Relaxed crystal structures

Er3Pt4 (R-3), relaxed in r2SCAN:
{"group": "R-3", "cell": {"a": 13.006, "c": 5.66}, "sites": [["Er", "18f", 0.042, 0.2102, 0.2374], ["Pt", "3a", 0, 0, 0], ["Pt", "3b", 0, 0, 0.5], ["Pt", "18f", 0.0527, 0.2713, 0.7198]]}

Er2Pt (Pnma), relaxed in r2SCAN:
{"group": "Pnma", "cell": {"a": 7.028, "b": 4.717, "c": 8.652}, "sites": [["Er", "4c", 0.009, 0.25, 0.6672], ["Er", "4c", 0.1437, 0.25, 0.081], ["Pt", "4c", 0.7412, 0.25, 0.0924]]}

ErPt (Cmcm), relaxed in r2SCAN:
{"group": "Cmcm", "cell": {"a": 3.698, "b": 10.408, "c": 4.413}, "sites": [["Er", "4c", 0, 0.1382, 0.25], ["Pt", "4c", 0, 0.4115, 0.25]]}

Er3Pt2 (R-3), relaxed in r2SCAN:
{"group": "R-3", "cell": {"a": 8.552, "c": 16.549}, "sites": [["Er", "3a", 0, 0, 0], ["Er", "6c", 0, 0, 0.197], ["Er", "18f", 0.0811, 0.4072, 0.0743], ["Pt", "18f", 0.3178, 0.2701, 0.0952]]}

Er5Pt3 (I4/mcm), relaxed in r2SCAN:
{"group": "I4/mcm", "cell": {"a": 11.103, "c": 5.902}, "sites": [["Er", "4b", 0, 0.5, 0.25], ["Er", "16k", 0.0834, 0.2102, 0], ["Pt", "4a", 0, 0, 0.25], ["Pt", "8h", 0.1585, 0.6585, 0]]}

Er2Pt (Fm-3m), relaxed in r2SCAN:
{"group": "Fm-3m", "cell": {"a": 6.763}, "sites": [["Er", "8c", 0.25, 0.25, 0.25], ["Pt", "4a", 0, 0, 0]]}

Er3Pt2 (P-3m1), relaxed in r2SCAN:
{"group": "P-3m1", "cell": {"a": 4.789, "c": 5.931}, "sites": [["Er", "1a", 0, 0, 0], ["Er", "2d", "1/3", "2/3", 0.6642], ["Pt", "2d", "1/3", "2/3", 0.1765]]}

Er5Pt4 (R-3m), relaxed in r2SCAN:
{"group": "R-3m", "cell": {"a": 4.816, "c": 29.835}, "sites": [["Er", "3a", 0, 0, 0], ["Er", "6c", 0, 0, 0.1998], ["Er", "6c", 0, 0, 0.4001], ["Pt", "6c", 0, 0, 0.1032], ["Pt", "6c", 0, 0, 0.3]]}

Er4Pt3 (R-3m), relaxed in r2SCAN:
{"group": "R-3m", "cell": {"a": 4.813, "c": 23.735}, "sites": [["Er", "6c", 0, 0, 0.1253], ["Er", "6c", 0, 0, 0.3751], ["Pt", "3a", 0, 0, 0], ["Pt", "6c", 0, 0, 0.2473]]}

Er3Pt2 (C2/m), relaxed in r2SCAN:
{"group": "C2/m", "cell": {"a": 13.728, "b": 3.705, "c": 9.623, "beta": 105.3}, "sites": [["Er", "4i", 0.1317, 0, 0.9939], ["Er", "4i", 0.4049, 0, 0.3347], ["Er", "4i", 0.146, 0, 0.3629], ["Pt", "4i", 0.5303, 0, 0.1544], ["Pt", "4i", 0.7522, 0, 0.2243]]}

Er3Pt2 (I4/mcm), relaxed in r2SCAN:
{"group": "I4/mcm", "cell": {"a": 11.393, "c": 13.918}, "sites": [["Er", "32m", 0.0701, 0.1993, 0.1366], ["Er", "8h", 0.1746, 0.6746, 0], ["Er", "8g", 0, 0.5, 0.1359], ["Pt", "16l", 0.1709, 0.6709, 0.1953], ["Pt", "8h", 0.627, 0.127, 0], ["Pt", "4c", 0, 0, 0], ["Pt", "4a", 0, 0, 0.25]]}
